Relaxed structures from a DFT study of CH3C(CH2)CH3 adsorbed on Ru(10-15)

They can include metastable forms and reference structures, such as a clean host or a free molecule. Learned potentials proposed many of the starting structures, and made any amorphous part.

A slab (C4H8Ru80), relaxed in rev-vdW-DF2 with the first 40 atoms held:
92
Lattice="12.5651 0 0 -1.1695 10.7792 0 0 0 25" pbc="T T F"
Ru 6.883 0.747 6
Ru 6.591 3.442 6
Ru 6.299 6.136 6
Ru 6.006 8.831 6
Ru 0.308 0.034 6.134
Ru 0.016 2.728 6.134
Ru -0.276 5.423 6.134
Ru -0.569 8.118 6.134
Ru 4.544 1.856 6.803
Ru 4.252 4.551 6.803
Ru 3.96 7.246 6.803
Ru 3.667 9.941 6.803
Ru 10.535 1.143 6.937
Ru 10.242 3.838 6.937
Ru 9.95 6.533 6.937
Ru 9.657 9.227 6.937
Ru 2.498 0.271 7.607
Ru 2.205 2.966 7.607
Ru 1.913 5.661 7.607
Ru 1.621 8.355 7.607
Ru 8.196 2.252 7.741
Ru 7.903 4.947 7.741
Ru 7.611 7.642 7.741
Ru 7.318 10.337 7.741
Ru 0.159 1.381 8.411
Ru -0.134 4.075 8.411
Ru -0.426 6.77 8.411
Ru -0.718 9.465 8.411
Ru 6.149 0.667 8.544
Ru 5.857 3.362 8.544
Ru 5.564 6.057 8.544
Ru 5.272 8.752 8.544
Ru 10.385 2.49 9.214
Ru 10.092 5.185 9.214
Ru 9.8 7.88 9.214
Ru 9.508 10.574 9.214
Ru 3.81 1.777 9.348
Ru 3.518 4.471 9.348
Ru 3.225 7.166 9.348
Ru 2.933 9.861 9.348
Ru 8.346 0.907 10.013
Ru 8.052 3.6 10.014
Ru 7.764 6.298 10.014
Ru 7.472 8.993 10.008
Ru 1.765 0.19 10.111
Ru 1.469 2.885 10.108
Ru 1.182 5.584 10.111
Ru 0.892 8.276 10.114
Ru 6 2.016 10.795
Ru 5.703 4.718 10.78
Ru 5.419 7.403 10.79
Ru 5.123 10.102 10.793
Ru 11.968 1.297 10.933
Ru 11.675 3.993 10.934
Ru 11.385 6.689 10.934
Ru 11.092 9.384 10.934
Ru 3.93 0.425 11.646
Ru 3.617 3.11 11.607
Ru 3.352 5.801 11.649
Ru 9.624 2.409 11.746
Ru 9.331 5.101 11.744
Ru 9.043 7.797 11.745
Ru 3.051 8.51 11.66
Ru 8.752 10.493 11.743
Ru 1.574 1.53 12.322
Ru 1.289 4.227 12.316
Ru 0.991 6.922 12.326
Ru 0.705 9.617 12.325
Ru 7.545 0.828 12.472
Ru 7.276 3.524 12.458
Ru 6.977 6.227 12.468
Ru 6.674 8.911 12.467
Ru 11.888 2.654 13.079
Ru 11.596 5.346 13.08
Ru 11.303 8.042 13.078
Ru 11.009 10.737 13.078
Ru 4.743 7.345 13.223
Ru 4.447 10.025 13.227
Ru 5.3 1.909 13.261
Ru 4.992 4.637 13.284
C 4.923 3.298 15.05
H 7.542 4.011 15.236
H 5.632 2.445 15.267
H 3.887 3.069 15.332
C 5.451 4.612 15.384
H 7.295 5.742 15.569
C 6.906 4.733 15.775
H 3.486 5.489 15.768
H 4.862 6.619 15.962
C 4.529 5.574 16.106
H 7.023 4.544 16.86
H 4.549 5.381 17.197

A slab (C4H8Ru80), relaxed in rev-vdW-DF2 with the first 40 atoms held:
92
Lattice="12.5651 0 0 -1.1695 10.7792 0 0 0 25" pbc="T T F"
Ru 6.883 0.747 6
Ru 6.591 3.442 6
Ru 6.299 6.136 6
Ru 6.006 8.831 6
Ru 0.308 0.034 6.134
Ru 0.016 2.728 6.134
Ru -0.276 5.423 6.134
Ru -0.569 8.118 6.134
Ru 4.544 1.856 6.803
Ru 4.252 4.551 6.803
Ru 3.96 7.246 6.803
Ru 3.667 9.941 6.803
Ru 10.535 1.143 6.937
Ru 10.242 3.838 6.937
Ru 9.95 6.533 6.937
Ru 9.657 9.227 6.937
Ru 2.498 0.271 7.607
Ru 2.205 2.966 7.607
Ru 1.913 5.661 7.607
Ru 1.621 8.355 7.607
Ru 8.196 2.252 7.741
Ru 7.903 4.947 7.741
Ru 7.611 7.642 7.741
Ru 7.318 10.337 7.741
Ru 0.159 1.381 8.411
Ru -0.134 4.075 8.411
Ru -0.426 6.77 8.411
Ru -0.718 9.465 8.411
Ru 6.149 0.667 8.544
Ru 5.857 3.362 8.544
Ru 5.564 6.057 8.544
Ru 5.272 8.752 8.544
Ru 10.385 2.49 9.214
Ru 10.092 5.185 9.214
Ru 9.8 7.88 9.214
Ru 9.508 10.574 9.214
Ru 3.81 1.777 9.348
Ru 3.518 4.471 9.348
Ru 3.225 7.166 9.348
Ru 2.933 9.861 9.348
Ru 8.348 0.905 10.01
Ru 8.055 3.604 10.008
Ru 7.765 6.296 10.01
Ru 7.468 8.987 10.007
Ru 1.764 0.188 10.114
Ru 1.477 2.884 10.119
Ru 1.182 5.577 10.116
Ru 0.891 8.275 10.118
Ru 6.001 2.014 10.795
Ru 5.711 4.711 10.794
Ru 5.419 7.405 10.796
Ru 5.127 10.098 10.795
Ru 11.975 1.312 10.927
Ru 11.677 4 10.939
Ru 11.091 9.384 10.931
Ru 11.382 6.685 10.95
Ru 3.926 0.426 11.649
Ru 3.632 3.122 11.648
Ru 3.341 5.816 11.647
Ru 3.049 8.509 11.646
Ru 9.624 2.408 11.724
Ru 9.335 5.098 11.743
Ru 9.044 7.803 11.74
Ru 8.75 10.495 11.722
Ru 1.604 1.534 12.312
Ru 1.28 4.224 12.327
Ru 0.993 6.922 12.324
Ru 0.713 9.601 12.318
Ru 7.547 0.821 12.472
Ru 7.257 3.513 12.47
Ru 6.966 6.209 12.472
Ru 6.674 8.904 12.472
Ru 11.888 2.651 13.109
Ru 11.599 5.343 13.091
Ru 11.309 8.034 13.091
Ru 11.002 10.758 13.126
Ru 5.322 1.942 13.231
Ru 5.028 4.635 13.229
Ru 4.737 7.33 13.23
Ru 4.446 10.025 13.23
C 11.635 1.149 14.921
H 12.045 2.182 15.139
H 10.571 1.057 15.163
H 1.783 1.261 15.203
C 12.53 0.064 15.253
H 9.725 9.421 15.54
H 0.887 10.3 15.463
H 11.368 8.693 15.594
C 1.38 0.36 15.692
C 10.764 9.589 15.856
H 1.406 0.523 16.787
H 10.779 9.645 16.963

A slab (C4H8Ru80), relaxed in rev-vdW-DF2 with the first 40 atoms held:
92
Lattice="12.5651 0 0 -1.1695 10.7792 0 0 0 25" pbc="T T F"
Ru 6.883 0.747 6
Ru 6.591 3.442 6
Ru 6.299 6.136 6
Ru 6.006 8.831 6
Ru 0.308 0.034 6.134
Ru 0.016 2.728 6.134
Ru -0.276 5.423 6.134
Ru -0.569 8.118 6.134
Ru 4.544 1.856 6.803
Ru 4.252 4.551 6.803
Ru 3.96 7.246 6.803
Ru 3.667 9.941 6.803
Ru 10.535 1.143 6.937
Ru 10.242 3.838 6.937
Ru 9.95 6.533 6.937
Ru 9.657 9.227 6.937
Ru 2.498 0.271 7.607
Ru 2.205 2.966 7.607
Ru 1.913 5.661 7.607
Ru 1.621 8.355 7.607
Ru 8.196 2.252 7.741
Ru 7.903 4.947 7.741
Ru 7.611 7.642 7.741
Ru 7.318 10.337 7.741
Ru 0.159 1.381 8.411
Ru -0.134 4.075 8.411
Ru -0.426 6.77 8.411
Ru -0.718 9.465 8.411
Ru 6.149 0.667 8.544
Ru 5.857 3.362 8.544
Ru 5.564 6.057 8.544
Ru 5.272 8.752 8.544
Ru 10.385 2.49 9.214
Ru 10.092 5.185 9.214
Ru 9.8 7.88 9.214
Ru 9.508 10.574 9.214
Ru 3.81 1.777 9.348
Ru 3.518 4.471 9.348
Ru 3.225 7.166 9.348
Ru 2.933 9.861 9.348
Ru 8.347 0.904 10.006
Ru 8.054 3.604 10.003
Ru 7.765 6.298 10.01
Ru 7.472 8.991 10.008
Ru 1.766 0.195 10.121
Ru 1.471 2.883 10.114
Ru 1.183 5.584 10.113
Ru 0.889 8.276 10.116
Ru 6.002 2.015 10.793
Ru 5.711 4.71 10.795
Ru 5.417 7.406 10.793
Ru 5.126 10.101 10.794
Ru 11.977 1.299 10.926
Ru 11.387 6.691 10.941
Ru 11.091 9.379 10.947
Ru 11.677 3.994 10.953
Ru 3.922 0.426 11.648
Ru 3.636 3.12 11.646
Ru 3.348 5.821 11.642
Ru 3.047 8.512 11.646
Ru 9.633 2.4 11.718
Ru 9.341 5.102 11.727
Ru 9.042 7.795 11.745
Ru 8.75 10.497 11.737
Ru 1.576 1.542 12.326
Ru 1.326 4.245 12.311
Ru 1 6.92 12.322
Ru 0.698 9.615 12.327
Ru 7.547 0.819 12.468
Ru 7.256 3.517 12.467
Ru 6.963 6.21 12.471
Ru 6.673 8.906 12.47
Ru 11.915 2.671 13.138
Ru 11.627 5.351 13.119
Ru 11.303 8.031 13.09
Ru 10.989 10.727 13.089
Ru 5.324 1.942 13.229
Ru 5.031 4.637 13.229
Ru 4.738 7.333 13.231
Ru 4.443 10.026 13.23
H 9.276 3.55 14.883
C 11.982 3.853 15.004
H 9.235 1.783 15.08
H 11.397 4.809 15.143
C 11.228 2.636 15.184
H 11.529 0.491 15.429
C 9.737 2.704 15.413
H 0.429 3.925 15.412
H 0.431 1.481 15.76
C 11.902 1.454 15.849
H 9.541 2.822 16.496
H 11.644 1.418 16.926

A slab (C4H8Ru80), relaxed in rev-vdW-DF2 with the first 40 atoms held:
92
Lattice="12.5651 0 0 -1.1695 10.7792 0 0 0 25" pbc="T T F"
Ru 6.883 0.747 6
Ru 6.591 3.442 6
Ru 6.299 6.136 6
Ru 6.006 8.831 6
Ru 0.308 0.034 6.134
Ru 0.016 2.728 6.134
Ru -0.276 5.423 6.134
Ru -0.569 8.118 6.134
Ru 4.544 1.856 6.803
Ru 4.252 4.551 6.803
Ru 3.96 7.246 6.803
Ru 3.667 9.941 6.803
Ru 10.535 1.143 6.937
Ru 10.242 3.838 6.937
Ru 9.95 6.533 6.937
Ru 9.657 9.227 6.937
Ru 2.498 0.271 7.607
Ru 2.205 2.966 7.607
Ru 1.913 5.661 7.607
Ru 1.621 8.355 7.607
Ru 8.196 2.252 7.741
Ru 7.903 4.947 7.741
Ru 7.611 7.642 7.741
Ru 7.318 10.337 7.741
Ru 0.159 1.381 8.411
Ru -0.134 4.075 8.411
Ru -0.426 6.77 8.411
Ru -0.718 9.465 8.411
Ru 6.149 0.667 8.544
Ru 5.857 3.362 8.544
Ru 5.564 6.057 8.544
Ru 5.272 8.752 8.544
Ru 10.385 2.49 9.214
Ru 10.092 5.185 9.214
Ru 9.8 7.88 9.214
Ru 9.508 10.574 9.214
Ru 3.81 1.777 9.348
Ru 3.518 4.471 9.348
Ru 3.225 7.166 9.348
Ru 2.933 9.861 9.348
Ru 8.347 0.902 10.003
Ru 8.055 3.603 10.007
Ru 7.764 6.296 10.009
Ru 7.473 8.989 10.01
Ru 1.768 0.188 10.114
Ru 1.471 2.888 10.114
Ru 1.183 5.577 10.121
Ru 0.889 8.275 10.116
Ru 6.002 2.016 10.793
Ru 5.711 4.71 10.793
Ru 5.417 7.404 10.794
Ru 5.127 10.099 10.795
Ru 11.685 3.996 10.925
Ru 11.383 6.692 10.947
Ru 11.095 9.382 10.942
Ru 11.969 1.299 10.953
Ru 3.933 0.423 11.641
Ru 3.635 3.121 11.647
Ru 3.337 5.816 11.647
Ru 3.048 8.508 11.647
Ru 9.631 2.417 11.718
Ru 9.336 5.099 11.736
Ru 9.042 7.801 11.744
Ru 8.755 10.494 11.727
Ru 1.622 1.526 12.311
Ru 1.285 4.22 12.326
Ru 0.991 6.924 12.327
Ru 0.706 9.622 12.323
Ru 7.55 0.819 12.467
Ru 7.256 3.518 12.468
Ru 6.965 6.208 12.47
Ru 6.671 8.904 12.471
Ru 11.918 2.643 13.139
Ru 11.572 5.355 13.09
Ru 11.302 8.055 13.09
Ru 11.041 10.743 13.118
Ru 5.326 1.941 13.228
Ru 5.028 4.636 13.229
Ru 4.735 7.33 13.23
Ru 4.447 10.025 13.231
H 9.523 1.231 14.887
C 12.233 1.504 15.005
H 11.863 0.446 15.143
H 9.112 2.951 15.083
C 11.24 2.535 15.185
H 0.672 1.645 15.413
C 9.797 2.155 15.415
H 11.083 4.695 15.432
H 0.162 4.036 15.759
C 11.652 3.831 15.85
H 9.631 1.999 16.499
H 11.394 3.811 16.928

A slab (C4H8Ru80), relaxed in rev-vdW-DF2 with the first 40 atoms held:
92
Lattice="12.5651 0 0 -1.1695 10.7792 0 0 0 25" pbc="T T F"
Ru 6.883 0.747 6
Ru 6.591 3.442 6
Ru 6.299 6.136 6
Ru 6.006 8.831 6
Ru 0.308 0.034 6.134
Ru 0.016 2.728 6.134
Ru -0.276 5.423 6.134
Ru -0.569 8.118 6.134
Ru 4.544 1.856 6.803
Ru 4.252 4.551 6.803
Ru 3.96 7.246 6.803
Ru 3.667 9.941 6.803
Ru 10.535 1.143 6.937
Ru 10.242 3.838 6.937
Ru 9.95 6.533 6.937
Ru 9.657 9.227 6.937
Ru 2.498 0.271 7.607
Ru 2.205 2.966 7.607
Ru 1.913 5.661 7.607
Ru 1.621 8.355 7.607
Ru 8.196 2.252 7.741
Ru 7.903 4.947 7.741
Ru 7.611 7.642 7.741
Ru 7.318 10.337 7.741
Ru 0.159 1.381 8.411
Ru -0.134 4.075 8.411
Ru -0.426 6.77 8.411
Ru -0.718 9.465 8.411
Ru 6.149 0.667 8.544
Ru 5.857 3.362 8.544
Ru 5.564 6.057 8.544
Ru 5.272 8.752 8.544
Ru 10.385 2.49 9.214
Ru 10.092 5.185 9.214
Ru 9.8 7.88 9.214
Ru 9.508 10.574 9.214
Ru 3.81 1.777 9.348
Ru 3.518 4.471 9.348
Ru 3.225 7.166 9.348
Ru 2.933 9.861 9.348
Ru 8.347 0.909 10.003
Ru 8.058 3.603 10.01
Ru 7.764 6.296 10.008
Ru 7.469 8.988 10.007
Ru 1.764 0.189 10.114
Ru 1.475 2.889 10.113
Ru 1.182 5.581 10.116
Ru 0.889 8.279 10.121
Ru 6.004 2.015 10.795
Ru 5.71 4.711 10.793
Ru 5.418 7.407 10.794
Ru 5.125 10.1 10.793
Ru 11.68 3.996 10.941
Ru 11.383 6.684 10.947
Ru 11.1 9.383 10.926
Ru 11.969 1.299 10.953
Ru 3.928 0.425 11.646
Ru 3.64 3.126 11.642
Ru 3.339 5.817 11.646
Ru 3.045 8.51 11.648
Ru 9.633 2.407 11.727
Ru 9.335 5.1 11.745
Ru 9.043 7.802 11.737
Ru 8.756 10.484 11.718
Ru 1.619 1.551 12.311
Ru 1.293 4.226 12.322
Ru 0.99 6.92 12.327
Ru 0.699 9.626 12.326
Ru 7.549 0.823 12.467
Ru 7.256 3.516 12.471
Ru 6.965 6.211 12.47
Ru 6.67 8.903 12.468
Ru 11.918 2.656 13.119
Ru 11.596 5.336 13.09
Ru 11.282 8.032 13.089
Ru 11.038 10.756 13.139
Ru 5.323 1.942 13.229
Ru 5.031 4.638 13.231
Ru 4.735 7.331 13.23
Ru 4.447 10.027 13.229
H 9.568 0.844 14.89
C 12.274 1.158 15.005
H 11.684 2.111 15.143
H 8.367 9.855 15.085
C 10.356 10.718 15.186
C 10.035 -0.001 15.418
H 0.72 1.236 15.411
H 10.669 8.574 15.427
C 11.037 9.539 15.849
H -0.434 9.572 15.76
H 9.84 0.114 16.502
H 10.779 9.498 16.926
